Relaxed structures: P63mc CdBr2(0001) [4H polytype] on P-3m1 La2O2S(0001)

7 cells of CdBr2(0001) on 7 of La2O2S(0001), with [5-1-40] along [5-4-10]; the film is strained by +1.3% and +1.3% in the plane and −1.0% along its normal. The learned potential PET-MAD placed the film on the substrate, for up to three pairs of terminations. DFT then relaxed up to 6 Å on each side of the interface, with the rest of the substrate held and the rest of the film rigid, and the same atoms of each slab alone.

The interface (56 Br, 28 Cd, 42 La, 42 O and 21 S atoms), relaxed in r2SCAN+rVV10:
189
Lattice="-2.0212 10.5025 0 -8.0848 -7.0017 0 0 0 57.6" pbc="T T F"
O -8.09 -4.671 7.003
O -6.069 -1.17 7.003
O -2.026 -1.17 7.003
O -8.09 2.33 7.003
O -4.048 2.33 7.003
O -6.069 5.831 7.003
O -2.026 5.831 7.003
La -8.091 -2.337 7.571
La -4.048 -2.337 7.571
La -6.07 1.164 7.571
La -2.027 1.164 7.571
La -8.091 4.665 7.571
La -4.048 4.665 7.571
La -2.027 8.166 7.571
S -6.069 -3.5 9.538
S -8.09 0 9.538
S -4.047 0 9.538
S -0.005 0.001 9.538
S -6.069 3.501 9.538
S -2.026 3.501 9.538
S -4.047 7.002 9.538
La -8.092 -4.671 11.496
La -6.071 -1.17 11.496
La -2.028 -1.17 11.496
La -8.092 2.331 11.496
La -4.049 2.331 11.496
La -6.071 5.832 11.496
La -2.028 5.832 11.496
O -8.085 -2.334 12.128
O -4.042 -2.334 12.128
O -6.064 1.167 12.128
O -2.021 1.167 12.128
O -8.085 4.668 12.128
O -4.042 4.668 12.128
O -2.021 8.169 12.128
O -8.085 -4.668 13.908
O -6.064 -1.167 13.908
O -2.021 -1.167 13.908
O -8.085 2.334 13.908
O -4.042 2.334 13.908
O -6.064 5.835 13.908
O -2.021 5.835 13.908
La -8.085 -2.334 14.542
La -4.042 -2.334 14.542
La -6.064 1.167 14.542
La -2.021 1.167 14.542
La -8.085 4.668 14.542
La -4.042 4.668 14.542
La -2.021 8.169 14.542
S -6.064 -3.501 16.483
S -8.085 0 16.483
S -4.042 0 16.483
S 0 0 16.483
S -6.064 3.501 16.483
S -2.021 3.501 16.483
S -4.042 7.002 16.483
La -8.085 -4.668 18.425
La -6.064 -1.167 18.425
La -2.021 -1.167 18.425
La -8.085 2.334 18.425
La -4.042 2.334 18.425
La -6.064 5.835 18.425
La -2.021 5.835 18.425
O -8.085 -2.334 19.059
O -4.042 -2.334 19.059
O -6.064 1.167 19.059
O -2.021 1.167 19.059
O -8.085 4.668 19.059
O -4.042 4.668 19.059
O -2.021 8.169 19.059
O -8.085 -4.668 20.839
O -6.064 -1.167 20.839
O -2.021 -1.167 20.839
O -8.085 2.334 20.839
O -4.042 2.334 20.839
O -6.064 5.835 20.839
O -2.021 5.835 20.839
La -8.084 -2.335 21.472
La -4.043 -2.334 21.472
La -6.063 1.167 21.471
La -2.021 1.167 21.471
La -8.085 4.669 21.473
La -4.043 4.668 21.472
La -2.021 8.169 21.472
S -8.082 -6.997 23.416
S -6.064 -3.501 23.422
S -8.079 -0.005 23.414
S -4.042 0.002 23.419
S -6.063 3.499 23.418
S -2.025 3.497 23.417
S -4.048 7.004 23.414
La -2.024 -1.16 25.346
La -8.075 2.336 25.35
La -2.024 5.829 25.336
La -8.086 -4.672 25.368
La -6.064 -1.167 25.363
La -4.042 2.331 25.356
La -6.067 5.838 25.365
O -8.112 -2.353 25.921
O -4.04 -2.303 25.928
O -6.05 1.15 25.925
O -2.021 1.171 25.928
O -8.069 4.66 25.936
O -4.064 4.676 25.914
O -2.005 8.168 25.882
Br -7.856 -5.359 28.888
Br -7.224 -1.305 28.909
Br -3.507 0.134 28.883
Br -6.683 2.658 28.889
Br -2.871 4.136 28.913
Br -6.071 6.61 28.899
Br -2.368 8.139 28.994
Cd -8.683 -3.193 30.429
Cd -4.937 -1.677 30.421
Cd -4.351 2.307 30.435
Cd -7.537 4.808 30.393
Cd -1.21 -0.188 30.476
Cd -8.103 0.828 30.487
Cd -3.779 6.293 30.497
Br -6.377 -3.526 31.948
Br -2.672 -2.027 32.001
Br -5.788 0.502 31.994
Br -2.055 1.966 31.993
Br -8.976 3.009 31.985
Br -5.222 4.458 31.98
Br -1.446 5.963 32.002
Br -7.823 -5.356 35.117
Br -7.245 -1.355 35.117
Br -3.492 0.146 35.117
Br -6.668 2.646 35.117
Br -2.914 4.146 35.117
Br -6.09 6.647 35.117
Br -2.337 8.148 35.117
Cd -6.379 -3.52 36.664
Cd -2.626 -2.02 36.664
Cd -5.802 0.481 36.664
Cd -2.048 1.981 36.664
Cd -8.978 2.981 36.664
Cd -5.224 4.481 36.664
Cd -1.471 5.982 36.664
Br -8.69 -3.186 38.211
Br -4.936 -1.686 38.211
Br -1.182 -0.186 38.211
Br -8.112 0.815 38.211
Br -4.358 2.315 38.211
Br -7.535 4.816 38.211
Br -3.781 6.316 38.211
Br -7.821 -5.355 41.359
Br -7.244 -1.354 41.359
Br -3.49 0.147 41.359
Br -6.666 2.647 41.359
Br -2.913 4.147 41.359
Br -6.089 6.648 41.359
Br -2.335 8.148 41.359
Cd -8.688 -3.189 42.903
Cd -4.934 -1.689 42.903
Cd -1.18 -0.188 42.903
Cd -8.11 0.812 42.903
Cd -4.356 2.312 42.903
Cd -7.533 4.813 42.903
Cd -3.779 6.313 42.903
Br -6.378 -3.522 44.451
Br -2.625 -2.022 44.451
Br -5.801 0.479 44.451
Br -2.047 1.979 44.451
Br -8.977 2.98 44.451
Br -5.223 4.48 44.451
Br -1.47 5.98 44.451
Br -7.821 -5.359 47.581
Br -7.244 -1.358 47.581
Br -3.49 0.142 47.581
Br -6.666 2.643 47.581
Br -2.913 4.143 47.581
Br -6.089 6.644 47.581
Br -2.335 8.144 47.581
Cd -6.377 -3.523 49.117
Cd -2.623 -2.022 49.117
Cd -5.799 0.478 49.117
Cd -2.045 1.979 49.117
Cd -8.975 2.979 49.117
Cd -5.222 4.479 49.117
Cd -1.468 5.979 49.117
Br -8.688 -3.189 50.653
Br -4.934 -1.688 50.653
Br -1.181 -0.188 50.653
Br -8.11 0.812 50.653
Br -4.357 2.312 50.653
Br -7.533 4.813 50.653
Br -3.779 6.314 50.653

The strained slab of P63mc CdBr2(0001) [4H polytype] alone (56 Br and 28 Cd atoms), relaxed in r2SCAN+rVV10:
84
Lattice="-2.0212 10.5025 0 -8.0848 -7.0017 0 0 0 35.84" pbc="T T F"
Br -7.82 -5.352 7.048
Br -7.241 -1.353 7.047
Br -3.488 0.152 7.045
Br -6.662 2.651 7.044
Br -2.91 4.151 7.044
Br -6.084 6.649 7.047
Br -2.332 8.152 7.046
Cd -8.684 -3.185 8.586
Cd -4.926 -1.684 8.585
Cd -1.177 -0.184 8.586
Cd -8.103 0.817 8.583
Cd -4.351 2.319 8.585
Cd -7.527 4.817 8.586
Cd -3.772 6.318 8.586
Br -6.373 -3.518 10.12
Br -2.619 -2.022 10.124
Br -5.792 0.48 10.12
Br -2.045 1.981 10.121
Br -8.973 2.98 10.12
Br -5.216 4.481 10.122
Br -1.462 5.983 10.121
Br -7.812 -5.354 13.261
Br -7.235 -1.353 13.261
Br -3.481 0.147 13.261
Br -6.657 2.648 13.261
Br -2.904 4.148 13.261
Br -6.08 6.649 13.261
Br -2.326 8.149 13.261
Cd -6.369 -3.519 14.808
Cd -2.615 -2.018 14.808
Cd -5.791 0.482 14.808
Cd -2.037 1.983 14.808
Cd -8.967 2.983 14.808
Cd -5.214 4.483 14.808
Cd -1.46 5.984 14.808
Br -8.679 -3.185 16.354
Br -4.925 -1.684 16.354
Br -1.171 -0.184 16.354
Br -8.101 0.816 16.354
Br -4.348 2.317 16.354
Br -7.524 4.817 16.354
Br -3.77 6.318 16.354
Br -7.811 -5.353 19.502
Br -7.233 -1.352 19.502
Br -3.479 0.148 19.502
Br -6.656 2.649 19.502
Br -2.902 4.149 19.502
Br -6.078 6.65 19.502
Br -2.324 8.15 19.502
Cd -8.677 -3.187 21.047
Cd -4.923 -1.687 21.047
Cd -1.169 -0.187 21.047
Cd -8.099 0.814 21.047
Cd -4.346 2.314 21.047
Cd -7.522 4.815 21.047
Cd -3.768 6.315 21.047
Br -6.368 -3.52 22.595
Br -2.614 -2.02 22.595
Br -5.79 0.481 22.595
Br -2.037 1.981 22.595
Br -8.966 2.981 22.595
Br -5.213 4.482 22.595
Br -1.459 5.982 22.595
Br -7.811 -5.357 25.724
Br -7.233 -1.356 25.724
Br -3.479 0.144 25.724
Br -6.656 2.645 25.724
Br -2.902 4.145 25.724
Br -6.078 6.646 25.724
Br -2.324 8.146 25.724
Cd -6.366 -3.521 27.26
Cd -2.612 -2.021 27.26
Cd -5.788 0.48 27.26
Cd -2.035 1.98 27.26
Cd -8.965 2.981 27.26
Cd -5.211 4.481 27.26
Cd -1.457 5.981 27.26
Br -8.677 -3.187 28.796
Br -4.924 -1.687 28.796
Br -1.17 -0.186 28.796
Br -8.1 0.814 28.796
Br -4.346 2.314 28.796
Br -7.522 4.815 28.796
Br -3.768 6.315 28.796
